Relaxed surfaces of Ba2SmInSe5 (Cmc21)

Miller indices refer to the conventional cell with roughly a = 4.3 Å, b = 18.8 Å, c = 13.2 Å. A slab's termination, or an adsorbate's site, needn't be the most stable one. Unless it was free, the lattice is the bulk crystal's, which may come from another functional.

A (100) slab (20 Ba, 10 In, 50 Se and 10 Sm atoms), relaxed in r2SCAN+rVV10:
90
Lattice="13.3245 0 0 0 18.9051 0 0 0 26.5543" pbc="T T F"
Se 10.146 5.72 7.673
Se 2.63 6.368 7.694
Se 11.993 9.689 7.679
Se 1.573 1.004 7.787
Se 0.461 13.625 7.992
Ba 0.071 16.662 8.014
Ba 11.574 2.776 8.082
In 10.197 8.169 8.243
Sm 2.366 3.752 8.372
Ba 0.397 7.545 9.707
Se 2.067 10.583 9.806
In 2.983 0.198 9.88
Se 12.097 0.161 9.884
Ba 11.827 11.997 9.94
Se 9.173 2.681 10.049
Ba 4.721 6.901 10.025
Se 8.287 8.471 9.987
Se 5.458 18.87 9.976
Se 0.199 4.167 10.106
Se 7.001 14.746 10.097
Se 11.023 15.443 10.139
Se 2.36 16.424 10.1
Ba 6.578 11.722 10.156
Sm 2.138 13.518 10.152
Se 4.233 3.666 10.301
Sm 8.967 5.416 10.296
In 10.058 17.766 10.5
Ba 5.061 16.429 12.038
Ba 6.58 2.126 12.079
Se 5.444 9.372 12.133
Se 12.194 9.538 12.098
In 3.154 10.522 12.089
Se 9.146 11.922 12.068
Sm 8.878 14.752 12.089
Se 1.676 0.976 12.153
Se 6.873 5.484 12.157
Se 10.85 6.039 12.223
Se 2.385 6.853 12.22
Se 4.243 13.006 12.219
Ba 11.58 2.461 12.269
Sm 2.182 4.033 12.265
In 9.805 8.712 12.254
Se 0.322 13.514 12.252
Ba 0.025 16.794 12.29
Se 8.29 17.921 12.298
In 3.142 0.74 14.3
Se 9.047 2.6 14.334
Se 4.188 3.413 14.332
Sm 8.844 5.42 14.289
Ba 4.918 6.991 14.285
Se 1.628 10.436 14.256
Ba 6.687 11.563 14.264
Se 6.985 14.844 14.303
Se 10.905 15.352 14.335
Se 12.107 0.08 14.421
Se 0.211 3.968 14.397
Se 8.338 8.477 14.401
Ba 13.242 7.327 14.475
Ba 11.723 11.928 14.517
Sm 2.215 13.605 14.466
Se 2.483 16.436 14.486
In 9.816 17.835 14.465
Se 5.531 18.82 14.457
In 3.396 10.592 16.054
Sm 2.305 4.036 16.258
Se 10.896 5.786 16.253
Se 6.862 5.285 16.449
Se 4.361 12.914 16.415
Sm 8.8 14.84 16.402
Ba 13.24 16.636 16.398
Ba 11.383 2.551 16.529
Se 2.51 6.772 16.505
Se 9.023 11.934 16.455
Se 0.339 13.612 16.457
Se 1.625 0.982 16.568
Se 12.121 9.488 16.578
Ba 5.165 16.36 16.614
Se 5.435 9.291 16.67
In 9.645 9.254 16.675
Se 8.729 17.774 16.748
Ba 7.059 1.908 16.848
Sm 9.028 5.701 18.182
In 3.534 1.284 18.312
Ba 4.912 6.677 18.472
Ba 6.733 11.695 18.54
Se 7.123 14.733 18.562
Se 8.235 8.448 18.768
Se 9.292 3.085 18.86
Se 3.483 3.732 18.881
Se 5.331 18.669 18.875

A (100) slab (20 Ba, 10 In, 50 Se and 10 Sm atoms), relaxed in r2SCAN+rVV10 with the first 18 atoms held:
90
Lattice="13.3245 0 0 0 18.9051 0 0 0 24.4035" pbc="T T F"
Se 1.76 0.909 12.202
Ba 6.66 2.2 12.202
Ba 11.557 2.481 12.202
Sm 2.191 3.989 12.202
Se 6.94 5.5 12.202
Se 10.868 5.942 12.202
Se 2.414 6.782 12.202
In 9.924 8.48 12.202
Se 5.549 9.355 12.202
Se 12.212 9.55 12.202
In 3.261 10.425 12.202
Se 9.076 12.123 12.202
Se 4.206 12.963 12.202
Se 0.278 13.405 12.202
Sm 8.853 14.916 12.202
Ba 4.895 16.424 12.202
Ba 13.323 16.705 12.202
Se 8.422 17.996 12.202
Se 2.077 0.913 7.575
Se 8.739 17.992 7.575
Se 5.571 9.317 7.739
Se 12.233 9.588 7.739
Se 2.426 6.422 7.758
Se 9.089 12.483 7.758
Ba 6.713 2.102 8.008
Ba 11.539 2.649 8.031
Se 6.865 5.112 8.016
Se 10.92 5.74 8.032
Se 4.258 13.165 8.032
Se 0.203 13.793 8.016
Ba 4.877 16.256 8.031
Ba 0.051 16.803 8.008
Sm 2.374 3.827 8.224
In 10.289 8.226 8.223
In 3.627 10.679 8.223
Sm 9.036 15.078 8.224
Ba 4.904 6.949 9.856
Ba 0.138 7.251 9.865
Ba 6.8 11.654 9.865
Ba 11.567 11.956 9.856
Se 12.195 0.168 9.976
In 3.131 0.746 9.969
Se 9.111 2.488 10.018
Sm 8.768 5.419 10.006
Se 8.423 8.475 10.006
Se 1.76 10.43 10.006
Sm 2.105 13.486 10.006
Se 2.448 16.417 10.018
In 9.794 18.159 9.969
Se 5.532 18.737 9.976
Se 0.295 3.866 10.057
Se 6.958 15.039 10.057
Se 4.245 3.326 10.18
Se 10.908 15.58 10.18
Se 4.245 3.326 14.224
Se 10.908 15.58 14.224
Se 0.295 3.866 14.346
Se 6.958 15.039 14.346
Se 12.195 0.168 14.427
In 3.131 0.746 14.435
Se 9.111 2.488 14.386
Sm 8.768 5.419 14.397
Se 8.423 8.475 14.397
Se 1.76 10.43 14.397
Sm 2.105 13.486 14.397
Se 2.448 16.417 14.386
In 9.794 18.159 14.435
Se 5.532 18.737 14.427
Ba 4.904 6.949 14.547
Ba 0.138 7.251 14.539
Ba 6.8 11.654 14.539
Ba 11.567 11.956 14.547
Sm 2.374 3.827 16.179
In 10.289 8.226 16.18
In 3.627 10.679 16.18
Sm 9.036 15.078 16.179
Ba 6.713 2.102 16.395
Ba 11.539 2.649 16.372
Se 6.865 5.112 16.387
Se 10.92 5.74 16.371
Se 4.258 13.165 16.371
Se 0.203 13.793 16.387
Ba 4.877 16.256 16.372
Ba 0.051 16.803 16.395
Se 2.426 6.422 16.645
Se 9.089 12.483 16.645
Se 5.571 9.317 16.664
Se 12.233 9.588 16.664
Se 2.077 0.913 16.828
Se 8.739 17.992 16.828

A (100) slab (32 Ba, 16 In, 80 Se and 16 Sm atoms), relaxed in r2SCAN+rVV10 with the first 54 atoms held:
144
Lattice="13.3245 0 0 0 18.9051 0 0 0 33.0069" pbc="T T F"
Se 12.212 0.097 14.353
In 3.261 0.972 14.353
Se 9.076 2.67 14.353
Se 4.206 3.511 14.353
Se 0.278 3.952 14.353
Sm 8.853 5.464 14.353
Ba 4.895 6.971 14.353
Ba 13.323 7.252 14.353
Se 8.422 8.544 14.353
Se 1.76 10.361 14.353
Ba 6.66 11.653 14.353
Ba 11.557 11.934 14.353
Sm 2.191 13.442 14.353
Se 6.94 14.953 14.353
Se 10.868 15.394 14.353
Se 2.414 16.235 14.353
In 9.924 17.933 14.353
Se 5.549 18.808 14.353
Se 1.76 0.909 16.503
Ba 6.66 2.2 16.503
Ba 11.557 2.481 16.503
Sm 2.191 3.989 16.503
Se 6.94 5.5 16.503
Se 10.868 5.942 16.503
Se 2.414 6.782 16.503
In 9.924 8.48 16.503
Se 5.549 9.355 16.503
Se 12.212 9.55 16.503
In 3.261 10.425 16.503
Se 9.076 12.123 16.503
Se 4.206 12.963 16.503
Se 0.278 13.405 16.503
Sm 8.853 14.916 16.503
Ba 4.895 16.424 16.503
Ba 13.323 16.705 16.503
Se 8.422 17.996 16.503
Se 12.212 0.097 18.654
In 3.261 0.972 18.654
Se 9.076 2.67 18.654
Se 4.206 3.511 18.654
Se 0.278 3.952 18.654
Sm 8.853 5.464 18.654
Ba 4.895 6.971 18.654
Ba 13.323 7.252 18.654
Se 8.422 8.544 18.654
Se 1.76 10.361 18.654
Ba 6.66 11.653 18.654
Ba 11.557 11.934 18.654
Sm 2.191 13.442 18.654
Se 6.94 14.953 18.654
Se 10.868 15.394 18.654
Se 2.414 16.235 18.654
In 9.924 17.933 18.654
Se 5.549 18.808 18.654
Se 10.135 5.69 7.656
Se 2.729 6.38 7.666
Se 12.026 9.703 7.671
Se 1.589 1.023 7.796
Se 0.428 13.549 8.014
Ba 0.046 16.609 8.016
Ba 11.663 2.773 8.076
In 10.261 8.131 8.204
Sm 2.431 3.771 8.365
Ba 0.525 7.613 9.637
Se 2.4 10.51 9.799
In 2.991 0.184 9.888
Se 12.15 0.155 9.879
Ba 11.67 12.035 9.893
Se 9.224 2.677 10.027
Ba 4.787 6.956 10.039
Se 8.354 8.464 9.963
Se 5.467 18.852 9.95
Se 0.256 4.224 10.082
Sm 2.135 13.445 10.139
Se 6.931 14.733 10.109
Se 10.962 15.445 10.135
Se 2.35 16.372 10.052
Ba 6.496 11.708 10.187
Se 4.304 3.719 10.287
Sm 9.004 5.404 10.31
In 10.084 17.802 10.482
Ba 6.61 2.143 12.022
Ba 4.985 16.425 12.04
Se 12.231 9.57 12.054
Se 9.088 11.974 12.079
Sm 8.785 14.803 12.122
Se 1.753 0.983 12.174
Se 6.933 5.519 12.189
Se 2.429 6.871 12.2
In 9.891 8.623 12.184
Se 5.588 9.346 12.224
In 3.26 10.419 12.197
Se 0.262 13.411 12.202
Ba 11.626 2.49 12.254
Sm 2.242 4.026 12.265
Se 10.893 6.021 12.254
Se 4.224 12.987 12.28
Ba 0.037 16.744 12.281
Se 8.304 17.968 12.273
Se 1.641 0.937 20.734
Ba 6.699 2.161 20.726
Se 10.887 5.918 20.727
Sm 8.904 14.879 20.742
Se 6.924 5.494 20.805
In 9.922 8.486 20.81
Se 12.25 9.559 20.783
In 3.229 10.282 20.823
Se 9.091 12.034 20.806
Se 4.23 12.884 20.753
Se 0.271 13.386 20.818
Ba 4.964 16.415 20.753
Se 8.415 17.922 20.833
Sm 2.123 4.102 20.885
Se 2.426 6.931 20.928
Ba 11.647 2.48 20.967
Se 5.569 9.336 20.953
Ba 13.272 16.762 20.985
In 3.422 1.103 22.524
Sm 2.342 13.502 22.697
Se 10.966 15.186 22.72
Ba 13.158 7.197 22.82
Se 4.3 3.46 22.872
Se 0.269 4.172 22.898
Sm 8.798 5.46 22.868
Se 6.918 14.681 22.925
Se 9.012 2.534 22.955
Se 1.691 10.441 23.044
Ba 11.449 11.949 22.968
Se 2.561 16.228 22.98
Se 12.13 0.053 23.057
Ba 5.008 6.871 23.114
Se 5.488 18.75 23.128
In 9.653 18.721 23.119
Se 9.063 8.395 23.208
Ba 7.187 11.292 23.37
Sm 9.093 15.134 24.642
In 3.598 10.774 24.803
Ba 5.001 16.132 24.931
Ba 6.708 2.296 24.991
Se 7.09 5.356 24.992
Se 8.251 17.882 25.211
Se 5.364 9.203 25.336
Se 9.391 12.525 25.341
Se 3.473 13.215 25.351
